Relaxed structures: Pa-3 MgSe2(100) on Pm-3m SrTiO3(100)

2 cells of MgSe2(100) on 5 of SrTiO3(100), with [01-1] along [012]; the film is strained by −4.2% and −4.2% in the plane and +3.2% along its normal. The learned potential PET-MAD placed the film on the substrate, for up to three pairs of terminations. DFT then relaxed up to 6 Å on each side of the interface, with the rest of the substrate held and the rest of the film rigid, and the same atoms of each slab alone.

The interface (24 Mg, 75 O, 48 Se, 25 Sr and 25 Ti atoms), relaxed in r2SCAN+rVV10:
197
Lattice="3.902 7.804 0 -7.804 3.902 0 0 0 51.2" pbc="T T F"
O -1.954 1.948 6.518
O -5.856 5.85 6.518
O -1.954 5.85 6.518
O 1.948 5.85 6.518
O -1.954 9.752 6.518
Sr -7.8 3.904 6.727
Sr -3.898 3.904 6.727
Sr 0.004 3.904 6.727
Sr -3.898 7.806 6.727
Sr 0.004 7.806 6.727
Ti -1.95 1.952 8.419
Ti -5.852 5.854 8.419
Ti -1.95 5.854 8.419
Ti 1.952 5.854 8.419
Ti -1.95 9.756 8.419
O -0.001 1.949 8.464
O -5.854 3.9 8.463
O -1.952 3.9 8.463
O 1.95 3.9 8.463
O -3.903 5.851 8.464
O -0.001 5.851 8.464
O -1.952 7.802 8.463
O 1.95 7.802 8.463
O -3.903 9.753 8.464
O -0.001 9.753 8.464
O -1.952 1.949 10.43
O -5.854 5.851 10.43
O -1.952 5.851 10.43
O 1.95 5.851 10.43
O -1.952 9.753 10.43
Sr -7.802 3.903 10.472
Sr -3.9 3.903 10.472
Sr 0.002 3.903 10.472
Sr -3.9 7.805 10.472
Sr 0.002 7.805 10.472
O -3.902 1.951 12.365
Ti -1.951 1.951 12.365
O 0 1.951 12.365
O -5.853 3.902 12.365
O -1.951 3.902 12.365
O 1.951 3.902 12.365
Ti -5.853 5.853 12.365
O -3.902 5.853 12.365
Ti -1.951 5.853 12.365
O 0 5.853 12.365
Ti 1.951 5.853 12.365
O -1.951 7.804 12.365
O 1.951 7.804 12.365
O -3.902 9.755 12.365
Ti -1.951 9.755 12.365
Sr 0 0 14.316
O -1.951 1.951 14.316
Sr -3.902 3.902 14.316
Sr 0 3.902 14.316
O -5.853 5.853 14.316
O -1.951 5.853 14.316
O 1.951 5.853 14.316
Sr -3.902 7.804 14.316
Sr 0 7.804 14.316
O -1.951 9.755 14.316
O -3.902 1.951 16.267
Ti -1.951 1.951 16.267
O 0 1.951 16.267
O -5.853 3.902 16.267
O -1.951 3.902 16.267
O 1.951 3.902 16.267
Ti -5.853 5.853 16.267
O -3.902 5.853 16.267
Ti -1.951 5.853 16.267
O 0 5.853 16.267
Ti 1.951 5.853 16.267
O -1.951 7.804 16.267
O 1.951 7.804 16.267
O -3.902 9.755 16.267
Ti -1.951 9.755 16.267
Sr 0 0 18.218
O -1.951 1.951 18.218
Sr -3.902 3.902 18.218
Sr 0 3.902 18.218
O -5.853 5.853 18.218
O -1.951 5.853 18.218
O 1.951 5.853 18.218
Sr -3.902 7.804 18.218
Sr 0 7.804 18.218
O -1.951 9.755 18.218
O -3.894 1.95 20.085
O -1.933 3.893 20.109
O -3.894 5.85 20.129
Ti -1.982 5.837 20.116
O -5.839 7.812 20.081
Ti -1.985 1.946 20.165
O -0.011 1.953 20.221
O -5.843 3.925 20.192
Ti 1.925 5.817 20.171
Ti -5.88 5.852 20.172
O 0.02 5.868 20.158
O -1.948 7.807 20.174
O 1.969 7.799 20.232
Ti -1.96 9.748 20.159
O -3.874 9.764 20.202
O -1.957 5.762 22.026
Sr -3.926 3.92 22.112
O -5.8 6.034 22.111
Sr -3.916 7.812 22.122
Sr 0.013 7.764 22.094
O -1.77 9.788 22.122
O -2.139 2.04 22.169
Sr -0.056 3.849 22.17
O 1.977 5.682 22.163
Sr 3.855 7.771 22.209
O -1.839 7.81 23.762
O 0.086 1.957 23.89
O -5.798 3.912 23.898
Ti -2.029 5.808 23.85
O -0.022 5.84 23.854
O -3.874 5.984 23.857
O 1.961 7.867 23.918
O -1.991 3.964 24.025
Ti -5.864 5.699 24.007
Ti -2.039 9.638 23.986
O -3.827 9.773 23.982
Ti -2.035 1.937 24.085
Ti 1.789 5.83 24.073
O -3.851 1.962 24.682
O 1.896 4.071 24.684
Se -0.705 2.201 26.44
Se -4.832 5.425 26.544
Se 1.094 7.109 26.452
Se -2.457 8.055 26.507
Mg 1.589 3.766 26.654
Mg -0.242 9.489 26.69
Mg 3.433 7.53 27.479
Mg -2.404 5.569 27.576
Se -5.722 3.637 27.795
Se -2.297 2.95 28.025
Se 0.171 5.537 27.96
Se -4.158 8.814 27.967
Se 1.079 2.7 29.802
Se -0.852 8.578 29.77
Se 2.578 7.843 29.936
Se -3.293 5.899 29.976
Mg -1.41 2.554 30.624
Mg -5.387 4.475 30.57
Mg 0.482 6.453 30.599
Mg -3.355 8.431 30.584
Se -3.954 2.388 31.306
Se 1.905 4.335 31.299
Se -1.57 5.056 31.348
Se -3.53 10.909 31.344
Se -0.608 2.123 33.195
Se -4.92 5.325 33.192
Se 0.933 7.276 33.192
Se -2.559 7.976 33.195
Mg 1.484 3.517 33.925
Mg -2.415 5.465 33.922
Mg 3.438 7.416 33.922
Mg -0.467 9.37 33.925
Se -5.761 3.663 34.647
Se 0.092 5.614 34.647
Se -2.275 2.956 34.651
Se -4.226 8.809 34.651
Se 1.067 2.685 36.519
Se -3.247 5.886 36.515
Se 2.606 7.837 36.515
Se -0.884 8.537 36.519
Mg -1.439 2.543 37.245
Mg -5.339 4.49 37.243
Mg 0.514 6.441 37.243
Mg -3.389 8.396 37.245
Se -3.944 2.396 37.975
Se 1.909 4.347 37.975
Se -1.582 5.053 37.973
Se -3.533 10.906 37.973
Se -0.608 2.123 39.843
Se -4.92 5.325 39.84
Se 0.933 7.276 39.84
Se -2.559 7.976 39.843
Mg 1.48 3.476 40.618
Mg -2.441 5.493 40.62
Mg 3.412 7.444 40.62
Mg -0.471 9.329 40.618
Se -2.299 2.969 41.25
Se -5.766 3.633 41.245
Se 0.087 5.584 41.245
Se -4.25 8.822 41.25
Se 1.114 2.699 43.255
Se -3.199 5.889 43.253
Se 2.654 7.84 43.253
Se -0.837 8.552 43.255
Mg -1.481 2.66 43.729
Mg -5.297 4.367 43.728
Mg 0.556 6.318 43.728
Mg -3.432 8.513 43.729
Se -3.864 2.385 44.741
Se 1.989 4.336 44.741
Se -1.514 5.104 44.739
Se -3.465 10.957 44.739

The strained slab of Pa-3 MgSe2(100) alone (24 Mg and 48 Se atoms), relaxed in r2SCAN+rVV10:
72
Lattice="3.902 7.804 0 -7.804 3.902 0 0 0 32" pbc="T T F"
Se -0.521 2.183 6.864
Se -4.824 5.318 6.86
Se 1.029 7.269 6.86
Se -2.473 8.036 6.864
Mg 1.547 3.396 7.873
Mg -2.443 5.594 7.872
Mg 3.41 7.545 7.872
Mg -0.404 9.25 7.873
Se -2.211 2.971 8.345
Se -5.702 3.675 8.341
Se 0.151 5.627 8.341
Se -4.163 8.824 8.345
Se 1.07 2.665 10.355
Se -3.259 5.895 10.353
Se 2.594 7.846 10.353
Se -0.88 8.518 10.355
Mg -1.463 2.571 10.973
Mg -5.341 4.453 10.969
Mg 0.512 6.403 10.97
Mg -3.414 8.424 10.972
Se -3.941 2.403 11.772
Se 1.912 4.353 11.772
Se -1.568 5.051 11.767
Se -3.519 10.905 11.767
Se -0.613 2.118 13.594
Se -4.925 5.32 13.591
Se 0.928 7.271 13.591
Se -2.564 7.971 13.594
Mg 1.479 3.512 14.324
Mg -2.42 5.46 14.321
Mg 3.433 7.411 14.321
Mg -0.472 9.365 14.324
Se -5.766 3.658 15.047
Se 0.087 5.609 15.047
Se -2.28 2.951 15.05
Se -4.231 8.804 15.05
Se 1.062 2.68 16.919
Se -3.252 5.881 16.915
Se 2.601 7.832 16.915
Se -0.889 8.533 16.919
Mg -1.444 2.538 17.645
Mg -5.344 4.486 17.642
Mg 0.509 6.436 17.642
Mg -3.394 8.391 17.645
Se -3.949 2.391 18.374
Se 1.904 4.342 18.374
Se -1.587 5.048 18.372
Se -3.538 10.901 18.372
Se -0.613 2.118 20.242
Se -4.925 5.32 20.239
Se 0.928 7.271 20.239
Se -2.564 7.971 20.242
Mg 1.475 3.471 21.017
Mg -2.447 5.489 21.019
Mg 3.407 7.44 21.019
Mg -0.476 9.324 21.017
Se -2.304 2.964 21.649
Se -5.771 3.628 21.644
Se 0.082 5.579 21.644
Se -4.255 8.817 21.649
Se 1.109 2.694 23.654
Se -3.204 5.884 23.652
Se 2.649 7.835 23.652
Se -0.842 8.547 23.654
Mg -1.486 2.655 24.128
Mg -5.302 4.363 24.127
Mg 0.551 6.314 24.127
Mg -3.437 8.508 24.128
Se -3.869 2.38 25.14
Se 1.984 4.331 25.14
Se -1.519 5.099 25.138
Se -3.47 10.952 25.138

The interface (24 Mg, 75 O, 48 Se, 25 Sr and 25 Ti atoms), relaxed in r2SCAN+rVV10:
197
Lattice="3.902 7.804 0 -7.804 3.902 0 0 0 51.84" pbc="T T F"
O -3.856 1.98 6.628
O 0.046 1.979 6.628
O -5.815 3.937 6.621
O -1.913 3.937 6.621
O -3.856 5.881 6.628
O 0.046 5.881 6.628
O -5.815 7.839 6.621
O -1.913 7.839 6.621
O 1.989 7.839 6.621
O -3.856 9.783 6.628
Ti -2.012 1.904 6.715
Ti -5.914 5.806 6.715
Ti -2.012 5.806 6.715
Ti 1.89 5.806 6.715
Ti -2.012 9.708 6.715
Sr -3.937 3.886 8.456
Sr -0.035 3.886 8.456
Sr -3.937 7.787 8.456
Sr -0.035 7.787 8.456
Sr 3.867 7.787 8.456
O -1.932 1.957 8.556
O -5.834 5.859 8.556
O -1.932 5.859 8.556
O 1.97 5.859 8.556
O -1.932 9.761 8.556
Ti -1.994 1.948 10.524
O -3.88 1.952 10.506
O 0.022 1.952 10.506
O -5.825 3.902 10.507
O -1.923 3.902 10.507
Ti -5.896 5.85 10.524
Ti -1.994 5.85 10.524
Ti 1.908 5.85 10.524
O -3.88 5.854 10.506
O 0.022 5.854 10.506
O -5.825 7.804 10.507
O -1.923 7.804 10.507
O 1.979 7.804 10.507
O -3.88 9.756 10.506
Ti -1.994 9.752 10.524
Sr 0 0 12.445
O -1.951 1.951 12.445
Sr -3.902 3.902 12.445
Sr 0 3.902 12.445
O -5.853 5.853 12.445
O -1.951 5.853 12.445
O 1.951 5.853 12.445
Sr -3.902 7.804 12.445
Sr 0 7.804 12.445
O -1.951 9.755 12.445
O -3.902 1.951 14.396
Ti -1.951 1.951 14.396
O 0 1.951 14.396
O -5.853 3.902 14.396
O -1.951 3.902 14.396
O 1.951 3.902 14.396
Ti -5.853 5.853 14.396
O -3.902 5.853 14.396
Ti -1.951 5.853 14.396
O 0 5.853 14.396
Ti 1.951 5.853 14.396
O -1.951 7.804 14.396
O 1.951 7.804 14.396
O -3.902 9.755 14.396
Ti -1.951 9.755 14.396
Sr 0 0 16.347
O -1.951 1.951 16.347
Sr -3.902 3.902 16.347
Sr 0 3.902 16.347
O -5.853 5.853 16.347
O -1.951 5.853 16.347
O 1.951 5.853 16.347
Sr -3.902 7.804 16.347
Sr 0 7.804 16.347
O -1.951 9.755 16.347
O -3.902 1.951 18.298
Ti -1.951 1.951 18.298
O 0 1.951 18.298
O -5.853 3.902 18.298
O -1.951 3.902 18.298
O 1.951 3.902 18.298
Ti -5.853 5.853 18.298
O -3.902 5.853 18.298
Ti -1.951 5.853 18.298
O 0 5.853 18.298
Ti 1.951 5.853 18.298
O -1.951 7.804 18.298
O 1.951 7.804 18.298
O -3.902 9.755 18.298
Ti -1.951 9.755 18.298
O -1.962 1.977 20.225
Sr -7.798 3.906 20.221
Sr -3.939 3.862 20.21
Sr 0.033 3.859 20.216
O -5.8 5.857 20.245
O 1.92 5.85 20.228
Sr -3.935 7.84 20.209
Sr 0.032 7.846 20.206
O -1.938 9.723 20.226
O -1.977 5.859 20.284
Ti -1.948 5.85 22.129
O -3.905 9.759 22.124
O 0.001 1.942 22.157
O -5.83 3.9 22.198
O -1.954 3.923 22.224
O -0.013 5.851 22.244
Ti 1.95 5.868 22.237
O -5.848 7.808 22.196
O 1.935 7.814 22.167
O -0.007 9.746 22.189
Ti -1.949 1.953 22.257
Ti -5.859 5.85 22.29
O -1.95 7.764 22.266
Ti -1.961 9.751 22.261
O -3.86 5.856 22.373
Sr -0.002 0.013 24.018
Sr -3.918 3.844 23.988
Sr 0.023 3.861 24.021
Sr 0.029 7.8 23.993
Sr -3.974 7.902 23.993
O -1.969 1.97 24.12
O -5.951 5.867 24.146
O 2.042 5.909 24.113
O -2.008 9.716 24.109
O -1.639 5.743 24.383
Se -2.499 6.091 26.049
Se 0.942 5.295 26.782
Se -5.06 3.559 26.967
Se 3.35 8.058 27.145
Mg -2.665 3.916 27.834
Mg -0.694 7.218 27.801
Mg -6.345 5.624 28.008
Mg -4.56 9.426 28.021
Se 1.378 8.908 28.163
Se -1.953 9.542 28.278
Se -0.115 3.841 28.372
Se -4.157 6.883 28.363
Se -3.463 4.046 30.355
Se -6.972 4.742 30.379
Se 2.345 6.005 30.412
Se -1.099 6.651 30.369
Mg -3.67 6.597 30.947
Mg 2.175 8.551 30.918
Mg -1.661 10.41 30.976
Mg 0.292 4.549 31.07
Se -1.805 3.183 31.792
Se -6.119 6.388 31.835
Se -0.269 8.357 31.771
Se -3.746 9.071 31.796
Se -5.166 3.475 33.643
Se 0.687 5.426 33.643
Se -2.805 6.126 33.646
Se 3.048 8.077 33.646
Mg -2.66 3.615 34.373
Mg -6.566 5.568 34.376
Mg -0.713 7.519 34.376
Mg -4.611 9.468 34.373
Se -0.153 3.763 35.099
Se -4.471 6.958 35.102
Se 1.382 8.909 35.102
Se -2.104 9.616 35.099
Se -3.493 4.036 36.967
Se -6.982 4.736 36.971
Se 2.36 5.987 36.967
Se -1.129 6.687 36.971
Mg 0.269 4.591 37.694
Mg -3.635 6.546 37.697
Mg 2.218 8.497 37.697
Mg -1.682 10.444 37.694
Se -1.828 3.203 38.424
Se -6.14 6.399 38.426
Se -0.287 8.35 38.426
Se -3.779 9.056 38.424
Se -5.166 3.475 40.291
Se 0.687 5.426 40.291
Se -2.805 6.126 40.294
Se 3.048 8.077 40.294
Mg -2.687 3.643 41.071
Mg -6.57 5.528 41.069
Mg -0.717 7.479 41.069
Mg -4.638 9.496 41.071
Se -0.159 3.734 41.696
Se -4.495 6.971 41.701
Se 1.358 8.922 41.701
Se -2.11 9.587 41.696
Se -3.444 4.039 43.705
Se -6.936 4.75 43.706
Se 2.409 5.99 43.705
Se -1.083 6.701 43.706
Mg 0.31 4.468 44.179
Mg -3.677 6.663 44.18
Mg 2.176 8.614 44.18
Mg -1.641 10.321 44.179
Se -1.759 3.253 45.19
Se -6.06 6.388 45.193
Se -0.207 8.339 45.193
Se -3.71 9.106 45.19
